Relaxed structures: Fm-3m Ir(111) on P212121 Ag2SiO3(001)

10 cells of Ir(111) on 2 of Ag2SiO3(001), with [1-21] along [100]; the film is strained by +3.3% and −3.0% in the plane and +0.0% along its normal. The learned potential PET-MAD placed the film on the substrate, for up to three pairs of terminations. DFT then relaxed up to 6 Å on each side of the interface, with the rest of the substrate held and the rest of the film rigid, and the same atoms of each slab alone.

The interface (Ag40Ir60O60Si20), relaxed in r2SCAN+rVV10:
180
Lattice="4.551 0 0 0 13.9951 0 0 0 50.4" pbc="T T F"
Ag 2.228 3.841 6.584
O 0.857 5.483 6.569
Ag 2.228 10.839 6.584
O 0.857 12.48 6.569
Ag 0.026 2.423 8.041
Si 0.276 5.887 7.98
Ag 0.026 9.421 8.041
Si 0.276 12.885 7.98
O 4.107 0.311 8.193
O 4.107 7.309 8.193
O 3.71 4.683 8.374
O 3.71 11.68 8.374
O 1.866 3.052 9.248
O 1.408 5.716 9.228
O 1.866 10.05 9.248
O 1.408 12.713 9.228
Si 2.497 4.51 9.485
Si 2.497 11.508 9.485
Ag 2.741 0.867 9.864
Ag 2.741 7.865 9.864
Ag 0.061 2.832 11.047
O 3.188 4.656 10.952
Ag 0.061 9.829 11.047
O 3.188 11.653 10.952
Ag 4.511 6.362 11.514
Ag 4.511 13.36 11.514
O 1.38 1.079 11.681
O 1.38 8.077 11.681
Ag 1.829 4.428 12.624
Ag 1.829 11.425 12.624
Si 2.044 0.983 13.163
Si 2.044 7.981 13.163
O 3.176 2.179 13.281
O 3.176 9.176 13.281
O 2.69 6.538 13.431
O 2.69 13.536 13.431
O 0.414 3.958 14.154
O 0.414 10.956 14.154
O 0.9 1.32 14.305
O 0.9 8.318 14.305
Si 4.32 2.515 14.423
Si 4.32 9.513 14.423
Ag 4.105 6.069 14.962
Ag 4.105 13.066 14.962
O 3.623 2.427 15.892
O 3.623 9.425 15.892
Ag 2.177 4.162 15.995
Ag 2.177 11.16 15.995
Ag 2.374 0.663 16.567
Ag 2.374 7.661 16.567
O 0.928 5.926 16.67
O 0.928 12.924 16.67
Ag 0.446 2.57 17.6
Ag 0.446 9.567 17.6
Si 0.231 6.014 18.139
Si 0.231 13.012 18.139
O 3.651 4.819 18.257
O 3.651 11.816 18.257
O 4.137 0.459 18.408
O 4.137 7.457 18.408
O 1.861 3.039 19.131
O 1.861 10.037 19.131
O 1.375 5.678 19.281
O 1.375 12.675 19.281
Si 2.507 4.482 19.399
Si 2.507 11.48 19.399
Ag 2.722 0.929 19.938
Ag 2.722 7.926 19.938
O 3.203 4.57 20.868
O 3.203 11.568 20.868
Ag 0.098 2.836 20.971
Ag 0.098 9.833 20.971
Ag 4.453 6.334 21.543
Ag 4.453 13.332 21.543
O 1.348 1.071 21.647
O 1.348 8.069 21.647
Ag 1.829 4.428 22.576
Ag 1.829 11.425 22.576
Si 2.044 0.983 23.115
Si 2.044 7.981 23.115
O 3.176 2.179 23.234
O 3.176 9.176 23.234
O 2.69 6.538 23.384
O 2.69 13.536 23.384
O 0.414 3.958 24.107
O 0.414 10.956 24.107
O 0.9 1.32 24.257
O 0.9 8.318 24.257
Si 4.32 2.515 24.376
Si 4.32 9.513 24.376
Ag 4.105 6.069 24.915
Ag 4.105 13.066 24.915
O 3.618 9.427 25.837
O 3.657 2.436 25.863
Ag 2.177 11.157 25.906
Ag 2.186 4.13 25.984
Ag 2.433 0.698 26.564
O 0.941 5.9 26.589
Ag 2.42 7.639 26.581
O 0.976 12.971 26.572
Ag 0.46 9.537 27.52
Ag 0.467 2.531 27.672
Si 0.297 12.976 28.041
Si 0.278 5.993 28.07
O 3.733 11.767 28.148
O 3.73 4.771 28.241
O 4.126 7.41 28.369
O 4.198 0.386 28.491
O 2.022 9.967 28.938
O 1.966 3.09 29.18
O 1.451 5.734 29.182
O 1.462 12.596 29.157
Si 2.607 11.418 29.308
Si 2.569 4.56 29.404
Ag 3.621 7.324 30.506
Ag 2.397 1.552 30.608
Ag 1.32 8.766 30.568
O 3.317 11.524 30.747
Ag 0.082 13.913 30.67
O 3.281 4.868 30.832
Ir 3.017 5.627 32.763
Ir 0.756 7.159 32.839
Ir 3.009 11.335 32.758
Ir 3.006 0.099 32.888
Ir 0.739 1.518 32.884
Ir 3.036 2.923 32.917
Ir 0.749 4.254 32.912
Ir 3.018 8.534 32.868
Ir 0.747 9.908 32.92
Ir 0.761 12.724 32.939
Ir 1.479 5.722 34.996
Ir 3.747 7.069 34.983
Ir 3.742 9.938 35.022
Ir 1.48 11.301 35.029
Ir 3.745 12.689 35.045
Ir 1.482 0.117 35.07
Ir 3.756 1.51 35.06
Ir 1.474 2.897 35.06
Ir 3.748 4.324 35.056
Ir 1.475 8.505 35.056
Ir 2.199 1.515 37.25
Ir 4.479 2.924 37.249
Ir 2.206 4.321 37.248
Ir 4.479 5.723 37.241
Ir 2.203 7.111 37.225
Ir 4.479 8.511 37.244
Ir 2.201 12.705 37.248
Ir 4.474 0.109 37.253
Ir 2.204 9.893 37.25
Ir 4.479 11.301 37.26
Ir 2.946 0.113 39.467
Ir 0.67 1.513 39.467
Ir 2.946 2.912 39.467
Ir 0.67 4.312 39.467
Ir 2.946 5.711 39.467
Ir 0.67 7.111 39.467
Ir 2.946 8.51 39.467
Ir 0.67 9.91 39.467
Ir 2.946 11.309 39.467
Ir 0.67 12.709 39.467
Ir 1.399 0.112 41.662
Ir 3.675 1.512 41.662
Ir 1.399 2.911 41.662
Ir 3.675 4.311 41.662
Ir 1.399 5.71 41.662
Ir 3.675 7.11 41.662
Ir 1.399 8.509 41.662
Ir 3.675 9.909 41.662
Ir 1.399 11.308 41.662
Ir 3.675 12.708 41.662
Ir 4.404 0.109 43.82
Ir 2.129 1.509 43.82
Ir 4.404 2.908 43.82
Ir 2.129 4.308 43.82
Ir 4.404 5.707 43.82
Ir 2.129 7.107 43.82
Ir 4.404 8.507 43.82
Ir 2.129 9.906 43.82
Ir 4.404 11.306 43.82
Ir 2.129 12.705 43.82

The strained slab of Fm-3m Ir(111) alone (Ir60), relaxed in r2SCAN+rVV10:
60
Lattice="4.551 0 0 0 13.9951 0 0 0 24" pbc="T T F"
Ir 3.032 0.105 6.529
Ir 0.757 1.505 6.529
Ir 3.032 2.904 6.529
Ir 0.757 4.304 6.529
Ir 3.032 5.703 6.529
Ir 0.757 7.103 6.529
Ir 3.032 8.502 6.529
Ir 0.757 9.902 6.529
Ir 3.032 11.302 6.529
Ir 0.757 12.701 6.529
Ir 1.473 0.105 8.694
Ir 3.748 1.505 8.694
Ir 1.473 2.904 8.694
Ir 3.748 4.304 8.694
Ir 1.473 5.703 8.694
Ir 3.748 7.103 8.694
Ir 1.473 8.502 8.694
Ir 3.748 9.902 8.694
Ir 1.473 11.301 8.694
Ir 3.748 12.701 8.694
Ir 4.482 0.106 10.896
Ir 2.206 1.505 10.896
Ir 4.482 2.905 10.896
Ir 2.206 4.304 10.896
Ir 4.482 5.704 10.896
Ir 2.206 7.103 10.896
Ir 4.482 8.503 10.896
Ir 2.206 9.902 10.896
Ir 4.482 11.302 10.896
Ir 2.206 12.701 10.896
Ir 2.951 0.107 13.116
Ir 0.676 1.506 13.116
Ir 2.951 2.906 13.116
Ir 0.676 4.306 13.116
Ir 2.951 5.705 13.116
Ir 0.676 7.105 13.116
Ir 2.951 8.504 13.116
Ir 0.676 9.903 13.116
Ir 2.951 11.303 13.116
Ir 0.676 12.703 13.116
Ir 1.404 0.106 15.311
Ir 3.68 1.505 15.311
Ir 1.404 2.905 15.311
Ir 3.68 4.304 15.311
Ir 1.404 5.704 15.311
Ir 3.68 7.104 15.311
Ir 1.404 8.503 15.311
Ir 3.68 9.902 15.311
Ir 1.404 11.302 15.311
Ir 3.68 12.702 15.311
Ir 4.41 0.103 17.469
Ir 2.134 1.503 17.469
Ir 4.41 2.902 17.469
Ir 2.134 4.302 17.469
Ir 4.41 5.701 17.469
Ir 2.134 7.101 17.469
Ir 4.41 8.5 17.469
Ir 2.134 9.9 17.469
Ir 4.41 11.299 17.469
Ir 2.134 12.699 17.469
